Relaxed structures from a DFT study of Cu on C's site in SiC (P63mc); 4H polytype, quasi-cubic (k) C site, Cu relaxed off the site

They can include metastable forms, forms that only their symmetry keeps from distorting, and reference structures, such as a clean host or a free molecule. Many lattices were held, and may come from another functional.

A supercell with the defect (35 C, 1 Cu and 36 Si atoms, charge +3), relaxed in r2SCAN:
72
Lattice="9.228 0 0 4.614 7.9917 0 0 0 10.0714" pbc="T T T"
Si 4.614 2.664 0.005
Cu 0.001 0 1.363
C 3.076 0.011 1.883
C 6.152 0.012 1.881
C 1.549 2.658 1.881
C 4.614 2.664 1.889
C 7.681 2.658 1.883
C 3.086 5.322 1.883
C 6.142 5.321 1.881
C 9.228 5.328 1.88
Si 3.09 1.784 2.533
Si 6.139 1.784 2.533
Si 4.614 4.424 2.533
Si 7.702 4.447 2.525
Si 10.754 4.446 2.525
Si 9.229 7.09 2.525
Si 9.229 1.936 2.605
Si 6.29 7.023 2.605
Si 12.166 7.024 2.605
C 3.079 1.777 4.415
C 6.15 1.777 4.415
C 9.229 1.778 4.448
C 4.614 4.437 4.415
C 7.693 4.442 4.404
C 10.763 4.441 4.404
C 6.154 7.103 4.448
C 9.229 7.1 4.404
C 12.303 7.103 4.448
Si 0 0 5.049
Si 3.1 0.012 5.037
Si 6.13 0.012 5.038
Si 1.56 2.677 5.038
Si 4.614 2.664 5.044
Si 7.668 2.678 5.037
Si 3.075 5.301 5.037
Si 6.153 5.302 5.038
Si 9.228 5.328 5.039
C 4.614 2.664 6.93
C 7.687 2.686 6.911
C 10.77 2.685 6.913
C 6.169 5.314 6.913
C 9.228 5.328 6.919
C 12.287 5.314 6.911
C 7.711 7.984 6.911
C 10.746 7.984 6.913
C 0 0 7.036
Si 1.635 0.943 7.491
Si 7.595 0.944 7.491
Si 4.614 6.105 7.491
Si 4.614 0.895 7.562
Si 3.083 3.548 7.562
Si 6.146 3.548 7.562
Si 9.228 3.562 7.551
Si 7.699 6.21 7.551
Si 10.758 6.211 7.551
Si 0 0 9.15
C 1.566 0.903 9.422
C 7.663 0.904 9.422
C 9.228 3.553 9.442
C 4.614 6.183 9.422
C 7.691 6.215 9.442
C 10.766 6.215 9.442
C 4.614 0.887 9.454
C 3.075 3.553 9.454
C 6.154 3.552 9.454
Si 7.698 2.682 10.061
Si 10.759 2.682 10.061
Si 6.172 5.325 10.061
Si 9.228 5.328 10.062
Si 12.285 5.326 10.061
Si 7.702 7.975 10.062
Si 10.755 7.976 10.061

A supercell with the defect (127 C, 1 Cu and 128 Si atoms, charge +3), relaxed in r2SCAN:
256
Lattice="12.304 0 0 6.152 10.6556 0 0 0 20.1428" pbc="T T T"
Si 4.615 2.664 0
Si 7.687 2.665 0.001
Si 6.152 5.325 0.001
Si 9.23 5.329 -0.002
Cu 18.451 10.652 1.358
C 3.081 0.011 1.877
C 6.151 0.007 1.883
C 9.219 0.012 1.879
C 1.549 2.663 1.877
C 4.614 2.664 1.887
C 7.69 2.665 1.888
C 10.756 2.667 1.881
C 3.081 5.323 1.883
C 6.153 5.327 1.888
C 9.225 5.326 1.885
C 12.302 5.327 1.886
C 4.619 7.978 1.88
C 7.687 7.981 1.881
C 10.764 7.99 1.886
C 13.841 7.991 1.887
Si 3.092 1.786 2.537
Si 6.153 1.782 2.528
Si 9.214 1.788 2.537
Si 4.619 4.438 2.528
Si 7.689 4.439 2.528
Si 10.76 4.464 2.53
Si 13.844 4.466 2.533
Si 6.155 7.086 2.537
Si 9.246 7.086 2.531
Si 12.303 7.103 2.527
Si 15.36 7.088 2.534
Si 10.789 9.755 2.534
Si 13.818 9.757 2.534
Si 12.304 1.948 2.599
Si 7.839 9.682 2.599
Si 16.768 9.681 2.6
C 3.079 1.778 4.417
C 6.154 1.778 4.415
C 9.228 1.778 4.418
C 12.305 1.783 4.428
C 4.616 4.441 4.415
C 7.691 4.441 4.415
C 10.767 4.441 4.413
C 13.844 4.441 4.415
C 6.153 7.103 4.418
C 9.229 7.104 4.414
C 12.305 7.105 4.413
C 15.381 7.104 4.415
C 7.697 9.765 4.428
C 10.768 9.769 4.415
C 13.843 9.769 4.415
C 16.912 9.765 4.429
Si 4.621 2.668 5.05
Si 7.684 2.668 5.05
Si 3.08 5.326 5.05
Si 6.153 5.321 5.05
Si 9.225 5.326 5.049
Si 12.304 5.331 5.05
Si 10.768 7.99 5.05
Si 0 0 5.051
Si 3.093 0.012 5.061
Si 6.152 0.005 5.05
Si 9.211 0.012 5.062
Si 1.557 2.673 5.061
Si 10.748 2.674 5.061
Si 4.615 7.971 5.062
Si 7.69 7.971 5.061
Si 13.84 7.991 5.051
C 0 0 6.921
C 3.076 0 6.931
C 6.152 0 6.928
C 9.227 0 6.931
C 1.538 2.664 6.931
C 4.614 2.664 6.928
C 7.69 2.664 6.928
C 10.766 2.664 6.931
C 3.076 5.327 6.928
C 6.152 5.327 6.928
C 9.228 5.328 6.927
C 12.304 5.328 6.926
C 4.614 7.991 6.931
C 7.69 7.991 6.931
C 10.766 7.991 6.926
C 13.842 7.991 6.927
Si 1.538 0.888 7.565
Si 4.615 0.889 7.565
Si 7.686 0.889 7.565
Si 10.763 0.888 7.565
Si 3.078 3.552 7.565
Si 6.151 3.551 7.564
Si 9.224 3.552 7.565
Si 12.303 3.554 7.564
Si 4.613 6.211 7.565
Si 7.689 6.212 7.565
Si 10.765 6.215 7.561
Si 13.841 6.215 7.562
Si 6.151 8.877 7.565
Si 9.23 8.877 7.564
Si 12.303 8.879 7.562
Si 15.376 8.877 7.565
C 10.764 6.214 9.449
C 13.84 6.214 9.449
C 12.302 8.878 9.449
C 1.535 0.885 9.452
C 4.611 0.886 9.452
C 7.689 0.886 9.453
C 10.765 0.886 9.452
C 3.073 3.549 9.452
C 6.15 3.55 9.451
C 9.226 3.549 9.452
C 12.302 3.55 9.451
C 4.612 6.215 9.453
C 7.688 6.215 9.452
C 6.15 8.879 9.452
C 9.226 8.878 9.451
C 15.378 8.878 9.451
Si -0.001 -0.001 10.074
Si 4.613 2.663 10.073
Si 7.688 2.663 10.074
Si 10.766 2.663 10.074
Si 13.84 2.663 10.074
Si 6.151 5.326 10.074
Si 9.227 5.327 10.072
Si 12.303 5.328 10.071
Si 15.378 5.327 10.072
Si 7.69 7.991 10.074
Si 10.766 7.99 10.071
Si 13.84 7.99 10.071
Si 16.916 7.991 10.074
Si 9.227 10.653 10.074
Si 12.303 10.654 10.072
Si 15.379 10.654 10.074
C 0 0 11.965
C 3.074 -0.001 11.964
C 6.152 0 11.958
C 9.23 -0.001 11.965
C 1.536 2.663 11.964
C 4.614 2.664 11.96
C 7.689 2.664 11.96
C 10.767 2.663 11.964
C 3.076 5.328 11.958
C 6.152 5.327 11.96
C 9.227 5.327 11.958
C 12.304 5.329 11.957
C 4.614 7.993 11.965
C 7.69 7.993 11.964
C 10.767 7.991 11.957
C 13.841 7.991 11.957
Si 3.079 1.778 12.582
Si 6.153 1.777 12.584
Si 9.226 1.778 12.582
Si 12.305 1.775 12.586
Si 4.615 4.44 12.584
Si 7.691 4.44 12.584
Si 10.767 4.444 12.58
Si 13.842 4.444 12.58
Si 6.153 7.101 12.582
Si 9.232 7.103 12.58
Si 12.305 7.105 12.582
Si 15.378 7.103 12.58
Si 7.689 9.769 12.586
Si 10.769 9.766 12.58
Si 13.84 9.766 12.58
Si 16.921 9.769 12.586
C 3.08 1.779 14.48
C 6.154 1.778 14.482
C 9.228 1.779 14.48
C 12.306 1.775 14.503
C 4.616 4.442 14.482
C 7.693 4.442 14.482
C 10.769 4.447 14.477
C 13.843 4.447 14.477
C 6.155 7.103 14.48
C 9.235 7.104 14.477
C 12.307 7.106 14.48
C 15.378 7.104 14.477
C 7.69 9.771 14.503
C 10.772 9.766 14.477
C 13.841 9.767 14.477
C 16.923 9.771 14.503
Si 0.001 0.001 15.089
Si 3.092 0.002 15.08
Si 6.154 0.002 15.094
Si 9.215 0.003 15.081
Si 1.547 2.677 15.08
Si 4.619 2.667 15.097
Si 7.688 2.667 15.097
Si 10.759 2.677 15.081
Si 3.078 5.329 15.094
Si 6.153 5.325 15.097
Si 9.229 5.329 15.095
Si 12.306 5.333 15.094
Si 4.61 7.98 15.081
Si 7.698 7.98 15.081
Si 10.771 7.991 15.094
Si 13.841 7.991 15.095
C 4.616 2.665 16.993
C 7.689 2.666 16.993
C 10.761 2.69 16.976
C 13.849 2.69 16.975
C 6.153 5.327 16.993
C 9.231 5.33 16.99
C 12.305 5.332 16.989
C 15.378 5.33 16.99
C 7.709 7.974 16.977
C 10.77 7.991 16.989
C 13.841 7.991 16.99
C 16.902 7.975 16.977
C 9.253 10.649 16.975
C 12.305 10.653 16.99
C 15.357 10.65 16.977
C 0.001 0.001 17.128
Si 1.64 0.947 17.552
Si 4.632 0.893 17.617
Si 7.672 0.893 17.618
Si 10.665 0.948 17.554
Si 3.089 3.565 17.617
Si 6.152 3.551 17.622
Si 9.214 3.565 17.619
Si 12.304 3.567 17.612
Si 4.61 6.197 17.618
Si 7.695 6.197 17.619
Si 10.767 6.216 17.619
Si 13.841 6.217 17.618
Si 6.153 8.762 17.554
Si 9.241 8.872 17.612
Si 12.304 8.878 17.618
Si 15.368 8.873 17.612
Si 0 0 19.204
C 1.567 0.905 19.488
C 4.612 0.887 19.516
C 7.689 0.887 19.517
C 10.736 0.905 19.493
C 3.074 3.551 19.516
C 6.15 3.55 19.519
C 9.227 3.551 19.518
C 12.302 3.553 19.511
C 4.613 6.214 19.517
C 7.689 6.214 19.518
C 10.764 6.214 19.517
C 13.841 6.215 19.517
C 6.152 8.844 19.494
C 9.228 8.877 19.511
C 12.303 8.879 19.517
C 15.378 8.878 19.512
Si 10.769 2.687 20.133
Si 13.838 2.686 20.128
Si 12.303 5.336 20.139
Si 15.377 5.328 20.138
Si 7.712 7.982 20.133
Si 10.773 7.987 20.139
Si 13.835 7.987 20.139
Si 16.896 7.982 20.131
Si 9.245 10.641 20.128
Si 15.361 10.641 20.13
Si 12.303 10.653 20.137

A supercell with the defect (35 C, 1 Cu and 36 Si atoms, charge +3), relaxed in HSE06 with r2SCAN's correction to the forces for the k-mesh:
72
Lattice="9.2062 0 0 4.6031 7.9728 0 0 0 10.0483" pbc="T T T"
Si 4.6 2.655 0.006
Cu 0.002 0.004 1.326
C 3.064 0.01 1.88
C 6.142 0.012 1.878
C 1.543 2.647 1.878
C 7.664 2.649 1.88
C 4.603 2.657 1.885
C 3.08 5.313 1.88
C 6.126 5.311 1.878
C 9.206 5.315 1.875
Si 3.085 1.781 2.528
Si 6.127 1.781 2.528
Si 4.605 4.415 2.528
Si 7.685 4.439 2.518
Si 10.732 4.437 2.517
Si 9.21 7.076 2.517
Si 9.209 1.934 2.608
Si 6.277 7.009 2.606
Si 12.142 7.011 2.606
C 3.077 1.779 4.406
C 6.142 1.779 4.406
C 9.213 1.778 4.444
C 4.609 4.433 4.406
C 7.682 4.438 4.392
C 10.743 4.437 4.392
C 6.144 7.092 4.443
C 9.213 7.089 4.392
C 12.281 7.093 4.443
Si 0.003 0.003 5.046
Si 3.096 0.014 5.025
Si 6.116 0.015 5.026
Si 1.56 2.676 5.027
Si 4.606 2.661 5.033
Si 7.652 2.677 5.026
Si 3.069 5.292 5.025
Si 6.142 5.292 5.026
Si 9.209 5.319 5.026
C 4.604 2.657 6.916
C 7.669 2.682 6.896
C 10.745 2.681 6.897
C 6.157 5.3 6.897
C 9.207 5.315 6.903
C 12.257 5.3 6.895
C 7.695 7.964 6.895
C 10.719 7.964 6.897
C 0.001 0 7.025
Si 1.635 0.942 7.474
Si 4.601 0.89 7.547
Si 7.568 0.943 7.474
Si 3.073 3.538 7.547
Si 6.129 3.537 7.547
Si 9.204 3.552 7.535
Si 4.601 6.08 7.473
Si 7.679 6.193 7.535
Si 10.73 6.194 7.535
Si 13.806 7.97 9.099
C 1.554 0.895 9.398
C 4.597 0.879 9.435
C 7.641 0.896 9.398
C 3.061 3.539 9.435
C 6.133 3.539 9.434
C 9.2 3.539 9.421
C 4.596 6.166 9.397
C 7.666 6.195 9.421
C 10.734 6.196 9.421
Si 7.678 2.672 10.038
Si 10.729 2.671 10.038
Si 6.152 5.312 10.037
Si 9.203 5.313 10.038
Si 12.254 5.313 10.039
Si 7.678 7.955 10.039
Si 10.728 7.955 10.038

A supercell with the defect (35 C, 1 Cu and 36 Si atoms, charge +3), relaxed in PBEsol with r2SCAN's correction to the forces for the k-mesh:
72
Lattice="9.2371 0 0 4.6185 7.9995 0 0 0 10.0796" pbc="T T T"
Si 4.615 2.664 0.005
Cu 4.62 7.999 1.359
C 3.079 0.011 1.885
C 6.158 0.013 1.882
C 1.552 2.659 1.882
C 4.619 2.666 1.89
C 7.687 2.66 1.884
C 3.089 5.327 1.885
C 6.147 5.325 1.882
C 9.237 5.333 1.88
Si 3.096 1.787 2.535
Si 6.147 1.788 2.535
Si 4.621 4.429 2.535
Si 7.712 4.454 2.527
Si 10.767 4.452 2.526
Si 9.241 7.099 2.527
Si 9.24 1.937 2.607
Si 6.296 7.033 2.608
Si 12.183 7.035 2.607
C 3.088 1.786 4.419
C 6.162 1.786 4.419
C 4.625 4.448 4.419
C 7.708 4.453 4.406
C 10.779 4.452 4.406
C 9.245 7.113 4.406
C 9.244 1.785 4.453
C 6.165 7.117 4.453
C 12.323 7.117 4.453
Si 3.106 0.015 5.039
Si 6.139 0.016 5.041
Si 1.565 2.684 5.041
Si 4.622 2.67 5.049
Si 7.679 2.685 5.039
Si 3.081 5.311 5.039
Si 6.162 5.311 5.041
Si 9.241 5.337 5.042
Si 0.003 0.004 5.062
C 4.619 2.666 6.936
C 7.695 2.691 6.917
C 10.781 2.69 6.919
C 6.178 5.318 6.919
C 9.238 5.333 6.925
C 12.298 5.318 6.916
C 7.721 7.99 6.917
C 10.755 7.99 6.919
C 0.001 0 7.042
Si 1.635 0.941 7.496
Si 7.6 0.943 7.495
Si 4.616 6.108 7.495
Si 4.616 0.894 7.569
Si 3.084 3.55 7.57
Si 6.15 3.549 7.57
Si 9.235 3.563 7.558
Si 7.705 6.214 7.558
Si 10.766 6.214 7.558
Si 13.852 7.997 9.164
C 1.563 0.9 9.432
C 7.661 0.901 9.431
C 9.23 3.551 9.45
C 4.611 6.182 9.431
C 10.769 6.216 9.45
C 4.611 0.882 9.462
C 3.072 3.551 9.462
C 6.152 3.55 9.462
C 7.692 6.216 9.45
Si 7.702 2.682 10.07
Si 10.765 2.682 10.069
Si 6.174 5.328 10.069
Si 9.234 5.331 10.069
Si 12.293 5.329 10.07
Si 7.706 7.981 10.071
Si 10.761 7.982 10.069
